Relaxed crystal structures

Y5Ni2Br2 (I4/mcm), relaxed in r2SCAN:
{"group": "I4/mcm", "cell": {"a": 7.659, "c": 16.526}, "sites": [["Br", "4a", 0, 0, 0.25], ["Br", "4b", 0, 0.5, 0.25], ["Y", "4c", 0, 0, 0], ["Ni", "8h", 0.1353, 0.6353, 0], ["Y", "16l", 0.1619, 0.6619, 0.3955]]}

KLiCe2O5 (I4/mcm), relaxed in r2SCAN:
{"group": "I4/mcm", "cell": {"a": 6.606, "c": 11.286}, "sites": [["K", "4a", 0, 0, 0.25], ["Li", "4b", 0, 0.5, 0.25], ["O", "4c", 0, 0, 0], ["Ce", "8h", 0.1768, 0.6768, 0], ["O", "16l", 0.1424, 0.6424, 0.3793]]}

Y5Ni2IF (I4/mcm), relaxed in r2SCAN:
{"group": "I4/mcm", "cell": {"a": 7.801, "c": 13.824}, "sites": [["I", "4a", 0, 0, 0.25], ["F", "4b", 0, 0.5, 0.25], ["Y", "4c", 0, 0, 0], ["Ni", "8h", 0.1386, 0.6386, 0], ["Y", "16l", 0.1507, 0.6507, 0.3756]]}

Ca5Si2IF (I4/mcm), relaxed in r2SCAN:
{"group": "I4/mcm", "cell": {"a": 8.518, "c": 13.531}, "sites": [["I", "4a", 0, 0, 0.25], ["F", "4b", 0, 0.5, 0.25], ["Ca", "4c", 0, 0, 0], ["Si", "8h", 0.1655, 0.6655, 0], ["Ca", "16l", 0.1352, 0.6352, 0.3768]]}

Ca5Ir2ICl (I4/mcm), relaxed in PBEsol:
{"group": "I4/mcm", "cell": {"a": 7.63, "c": 16.389}, "sites": [["I", "4a", 0, 0, 0.25], ["Cl", "4b", 0, 0.5, 0.25], ["Ca", "4c", 0, 0, 0], ["Ir", "8h", 0.1201, 0.6201, 0], ["Ca", "16l", 0.1668, 0.6668, 0.3838]]}

Ca5Ir2ICl (I4/mcm), relaxed in r2SCAN:
{"group": "I4/mcm", "cell": {"a": 7.722, "c": 16.575}, "sites": [["I", "4a", 0, 0, 0.25], ["Cl", "4b", 0, 0.5, 0.25], ["Ca", "4c", 0, 0, 0], ["Ir", "8h", 0.119, 0.619, 0], ["Ca", "16l", 0.1662, 0.6662, 0.3844]]}

Ca4ScIr2ICl (I4/mcm), relaxed in r2SCAN:
{"group": "I4/mcm", "cell": {"a": 7.371, "c": 17.065}, "sites": [["I", "4a", 0, 0, 0.25], ["Cl", "4b", 0, 0.5, 0.25], ["Sc", "4c", 0, 0, 0], ["Ir", "8h", 0.126, 0.626, 0], ["Ca", "16l", 0.1702, 0.6702, 0.3824]]}

Ca4LaIr2ICl (I4/mcm), relaxed in r2SCAN:
{"group": "I4/mcm", "cell": {"a": 7.705, "c": 16.792}, "sites": [["I", "4a", 0, 0, 0.25], ["Cl", "4b", 0, 0.5, 0.25], ["La", "4c", 0, 0, 0], ["Ir", "8h", 0.1237, 0.6237, 0], ["Ca", "16l", 0.1633, 0.6633, 0.3824]]}

Ca4LaRu2ICl (I4/mcm), relaxed in PBEsol:
{"group": "I4/mcm", "cell": {"a": 7.403, "c": 17.242}, "sites": [["I", "4a", 0, 0, 0.25], ["Cl", "4b", 0, 0.5, 0.25], ["La", "4c", 0, 0, 0], ["Ru", "8h", 0.118, 0.618, 0], ["Ca", "16l", 0.1673, 0.6673, 0.3775]]}

Ca5Pt2ICl (I4/mcm), relaxed in r2SCAN:
{"group": "I4/mcm", "cell": {"a": 7.899, "c": 16.387}, "sites": [["I", "4a", 0, 0, 0.25], ["Cl", "4b", 0, 0.5, 0.25], ["Ca", "4c", 0, 0, 0], ["Pt", "8h", 0.1353, 0.6353, 0], ["Ca", "16l", 0.159, 0.659, 0.3866]]}

KLiCo2Ga5 (I4/mcm), relaxed in PBEsol:
{"group": "I4/mcm", "cell": {"a": 6.208, "c": 16.609}, "sites": [["K", "4a", 0, 0, 0.25], ["Li", "4b", 0, 0.5, 0.25], ["Ga", "4c", 0, 0, 0], ["Co", "8h", 0.1515, 0.6515, 0], ["Ga", "16l", 0.1504, 0.6504, 0.3957]]}

Ca4MgIr2ICl (I4/mcm), relaxed in PBEsol:
{"group": "I4/mcm", "cell": {"a": 7.304, "c": 16.726}, "sites": [["I", "4a", 0, 0, 0.25], ["Cl", "4b", 0, 0.5, 0.25], ["Mg", "4c", 0, 0, 0], ["Ir", "8h", 0.1243, 0.6243, 0], ["Ca", "16l", 0.1716, 0.6716, 0.3833]]}

Ca4MgIr2ICl (I4/mcm), relaxed in r2SCAN:
{"group": "I4/mcm", "cell": {"a": 7.381, "c": 16.93}, "sites": [["I", "4a", 0, 0, 0.25], ["Cl", "4b", 0, 0.5, 0.25], ["Mg", "4c", 0, 0, 0], ["Ir", "8h", 0.1225, 0.6225, 0], ["Ca", "16l", 0.1718, 0.6718, 0.3836]]}

Ca5Ir2ICl (Aea2), relaxed in r2SCAN:
{"group": "Aea2", "cell": {"a": 7.667, "b": 7.66, "c": 17.536}, "sites": [["Ca", "4a", 0, 0, 0], ["Ir", "8b", 0.1173, 0.6174, 0.0075], ["Ca", "8b", 0.3271, 0.8265, 0.1133], ["Ca", "8b", 0.3247, 0.8243, 0.8959], ["I", "4a", 0, 0, 0.2352], ["Cl", "4a", 0, 0, 0.8323]]}

Ca5Ir2ICl (R3m), relaxed in r2SCAN:
{"group": "R3m", "cell": {"a": 4.125, "c": 52.961}, "sites": [["Ca", "3a", 0, 0, 0], ["Ir", "3a", 0, 0, 0.693], ["Ca", "3a", 0, 0, 0.3879], ["I", "3a", 0, 0, 0.0996], ["Ca", "3a", 0, 0, 0.8099], ["Ir", "3a", 0, 0, 0.5049], ["Ca", "3a", 0, 0, 0.1985], ["Cl", "3a", 0, 0, 0.9051], ["Ca", "3a", 0, 0, 0.6068]]}
